Relaxed surfaces of SnPb3Te4 (R-3m)

Miller indices refer to the conventional cell with roughly a = 4.6 Å, c = 44.7 Å. A slab's termination, or an adsorbate's site, needn't be the most stable one. Unless it was free, the lattice is the bulk crystal's, which may come from another functional.

A (01-15) slab with O added as an adsorbate (1 O, 12 Pb, 4 Sn and 16 Te atoms), relaxed in RPBE with the first 17 atoms held:
33
Lattice="9.3495 0 0 2.3374 16.7065 0 0 0 21.8272" pbc="T T F"
Sn 2.339 16.368 6.323
Te 4.629 14.545 6.476
Te 9.388 14.554 6.474
Pb 2.328 12.498 6.962
Pb 7.02 12.166 7.192
Te 4.689 9.856 7.339
Te 9.333 9.855 7.335
Pb 2.345 7.632 8.112
Pb 7.002 7.687 8.074
Te 4.665 5.234 8.228
Te 9.357 5.218 8.224
Pb 2.341 3.043 8.99
Pb 7.003 3.023 8.992
Te 4.677 0.593 9.185
Te 9.345 0.602 9.225
Sn 4.762 15.061 9.665
Sn 9.263 15.082 9.662
Te 7.016 12.865 10.121
Te 2.337 12.887 10.177
Pb 4.687 10.419 10.336
Pb 9.368 10.41 10.343
Te 2.334 8.23 11.103
Te 7.006 8.234 11.096
Pb 4.756 5.766 11.244
Pb 9.388 5.808 11.216
Te 2.323 3.604 11.996
Te 7.053 3.584 11.993
Pb 4.81 1.239 12.158
Pb 0.282 0.987 12.345
Te 8.741 15.201 12.838
Te 4.896 15.601 12.841
Sn 2.52 13.864 13.123
O 10.747 15.649 13.097

A (01-15) slab with O added as an adsorbate (1 O, 12 Pb, 4 Sn and 16 Te atoms), relaxed in RPBE with the first 17 atoms held:
33
Lattice="9.3495 0 0 2.3374 16.7065 0 0 0 21.8272" pbc="T T F"
Sn 2.339 16.368 6.323
Te 4.629 14.545 6.476
Te 9.388 14.554 6.474
Pb 2.328 12.498 6.962
Pb 7.02 12.166 7.192
Te 4.689 9.856 7.339
Te 9.333 9.855 7.335
Pb 2.345 7.632 8.112
Pb 7.002 7.687 8.074
Te 4.665 5.234 8.228
Te 9.357 5.218 8.224
Pb 2.341 3.043 8.99
Pb 7.003 3.023 8.992
Te 4.677 0.593 9.185
Te 9.345 0.602 9.225
Sn 4.762 15.061 9.665
Sn 9.263 15.082 9.662
Te 2.336 12.856 10.089
Te 6.997 12.839 10.152
Pb 4.644 10.435 10.317
Pb 9.361 10.434 10.337
Te 2.308 8.22 11.104
Te 7.029 8.225 11.096
Pb 9.266 5.874 11.195
Pb 4.689 5.768 11.255
Te 2.387 3.602 11.996
Te 6.957 3.581 11.989
Pb 4.536 1.366 12.125
Pb 9.346 0.868 12.425
Te 4.558 15.55 12.874
Te 9.505 15.519 12.948
Sn 2.949 13.106 13.137
O 10.44 13.852 13.526

A (01-15) slab with O added as an adsorbate (1 O, 12 Pb, 4 Sn and 16 Te atoms), relaxed in RPBE with the first 17 atoms held:
33
Lattice="9.3495 0 0 2.3374 16.7065 0 0 0 21.8272" pbc="T T F"
Sn 2.339 16.368 6.323
Te 4.629 14.545 6.476
Te 9.388 14.554 6.474
Pb 2.328 12.498 6.962
Pb 7.02 12.166 7.192
Te 4.689 9.856 7.339
Te 9.333 9.855 7.335
Pb 2.345 7.632 8.112
Pb 7.002 7.687 8.074
Te 4.665 5.234 8.228
Te 9.357 5.218 8.224
Pb 2.341 3.043 8.99
Pb 7.003 3.023 8.992
Te 4.677 0.593 9.185
Te 9.345 0.602 9.225
Sn 4.762 15.061 9.665
Sn 9.263 15.082 9.662
Te 2.347 12.832 10.042
Te 6.997 12.87 10.125
Pb 4.628 10.42 10.33
Pb 9.364 10.424 10.324
Te 2.309 8.261 11.095
Te 7.034 8.257 11.092
Pb 4.697 5.836 11.233
Pb 9.217 5.826 11.212
Te 6.945 3.629 11.982
Te 2.387 3.735 11.98
Pb 4.307 1.273 12.201
Pb 9.382 1.166 12.361
O 2.149 0.178 12.767
Te 9.683 15.605 12.896
Te 4.788 14.893 12.981
Sn 2.241 13.469 13.055

A (01-15) slab with O added as an adsorbate (1 O, 12 Pb, 4 Sn and 16 Te atoms), relaxed in RPBE with the first 17 atoms held:
33
Lattice="9.3495 0 0 2.3374 16.7065 0 0 0 21.8272" pbc="T T F"
Sn 2.339 16.368 6.323
Te 4.629 14.545 6.476
Te 9.388 14.554 6.474
Pb 2.328 12.498 6.962
Pb 7.02 12.166 7.192
Te 4.689 9.856 7.339
Te 9.333 9.855 7.335
Pb 2.345 7.632 8.112
Pb 7.002 7.687 8.074
Te 4.665 5.234 8.228
Te 9.357 5.218 8.224
Pb 2.341 3.043 8.99
Pb 7.003 3.023 8.992
Te 4.677 0.593 9.185
Te 9.345 0.602 9.225
Sn 4.762 15.061 9.665
Sn 9.263 15.082 9.662
Te 2.337 12.897 10.09
Te 7.005 12.878 10.146
Pb 4.655 10.451 10.33
Pb 9.357 10.464 10.326
Te 2.303 8.296 11.099
Te 7.01 8.374 11.082
Pb 9.253 5.893 11.237
O 2.615 2.677 11.292
Pb 4.753 5.942 11.263
Te 6.942 3.628 11.977
Pb 4.502 1.355 12.101
Pb 9.386 0.988 12.368
Te 2.332 4.222 12.594
Te 9.444 15.705 12.848
Te 4.628 15.579 12.871
Sn 2.312 13.799 13.015

A (01-15) slab with O added as an adsorbate (1 O, 12 Pb, 4 Sn and 16 Te atoms), relaxed in RPBE with the first 17 atoms held:
33
Lattice="9.3495 0 0 2.3374 16.7065 0 0 0 21.8272" pbc="T T F"
Sn 2.339 16.368 6.323
Te 4.629 14.545 6.476
Te 9.388 14.554 6.474
Pb 2.328 12.498 6.962
Pb 7.02 12.166 7.192
Te 4.689 9.856 7.339
Te 9.333 9.855 7.335
Pb 2.345 7.632 8.112
Pb 7.002 7.687 8.074
Te 4.665 5.234 8.228
Te 9.357 5.218 8.224
Pb 2.341 3.043 8.99
Pb 7.003 3.023 8.992
Te 4.677 0.593 9.185
Te 9.345 0.602 9.225
Sn 4.762 15.061 9.665
Sn 9.263 15.082 9.662
Te 2.444 13.034 10.017
Te 6.973 12.986 10.111
Pb 4.606 10.364 10.356
Pb 9.29 10.432 10.802
Te 2.349 8.234 11.102
Te 6.952 8.219 11.12
Pb 4.664 5.691 11.287
Pb 9.268 5.731 11.251
Te 2.308 3.591 11.974
Te 7.02 3.588 11.964
Pb 4.531 1.038 12.221
Pb 9.335 0.828 12.391
Te 4.665 15.545 12.582
Te 9.318 15.543 12.683
O 9.611 11.472 12.77
Sn 10.918 12.892 13.154

A (01-15) slab (12 Pb, 4 Sn and 16 Te atoms), relaxed in RPBE with the first 17 atoms held:
32
Lattice="9.3495 0 0 2.3374 16.7065 0 0 0 21.8272" pbc="T T F"
Sn 2.339 16.368 6.323
Te 4.629 14.545 6.476
Te 9.388 14.554 6.474
Pb 2.328 12.498 6.962
Pb 7.02 12.166 7.192
Te 4.689 9.856 7.339
Te 9.333 9.855 7.335
Pb 2.345 7.632 8.112
Pb 7.002 7.687 8.074
Te 4.665 5.234 8.228
Te 9.357 5.218 8.224
Pb 2.341 3.043 8.99
Pb 7.003 3.023 8.992
Te 4.677 0.593 9.185
Te 9.345 0.602 9.225
Sn 4.762 15.061 9.665
Sn 9.263 15.082 9.662
Te 2.322 12.846 10.097
Te 7.004 12.853 10.145
Pb 4.697 10.419 10.337
Pb 9.341 10.403 10.337
Te 2.323 8.233 11.106
Te 7.012 8.222 11.097
Pb 9.362 5.831 11.211
Pb 4.674 5.753 11.256
Te 2.333 3.573 11.993
Te 6.988 3.594 11.989
Pb 4.694 1.296 12.129
Pb 9.331 0.916 12.385
Te 9.368 15.553 12.838
Te 4.627 15.599 12.861
Sn 2.345 13.764 12.998

A (01-15) slab with CO added as an adsorbate (1 C, 1 O, 12 Pb, 4 Sn and 16 Te atoms), relaxed in RPBE with the first 17 atoms held:
34
Lattice="9.3495 0 0 2.3374 16.7065 0 0 0 21.8272" pbc="T T F"
Sn 2.339 16.368 6.323
Te 4.629 14.545 6.476
Te 9.388 14.554 6.474
Pb 2.328 12.498 6.962
Pb 7.02 12.166 7.192
Te 4.689 9.856 7.339
Te 9.333 9.855 7.335
Pb 2.345 7.632 8.112
Pb 7.002 7.687 8.074
Te 4.665 5.234 8.228
Te 9.357 5.218 8.224
Pb 2.341 3.043 8.99
Pb 7.003 3.023 8.992
Te 4.677 0.593 9.185
Te 9.345 0.602 9.225
Sn 4.762 15.061 9.665
Sn 9.263 15.082 9.662
Te 2.333 12.842 10.102
Te 6.999 12.847 10.147
Pb 4.682 10.416 10.338
Pb 9.338 10.4 10.339
Te 2.318 8.23 11.105
Te 7.007 8.213 11.098
Pb 9.341 5.821 11.213
Pb 4.676 5.751 11.255
Te 2.337 3.583 11.993
Te 6.989 3.583 11.99
Pb 4.665 1.283 12.134
Pb 9.345 0.941 12.375
Te 4.626 15.596 12.85
Te 9.382 15.591 12.847
Sn 2.33 13.776 13.008
O 2.132 5.959 17.066
C 2.829 6.543 17.754
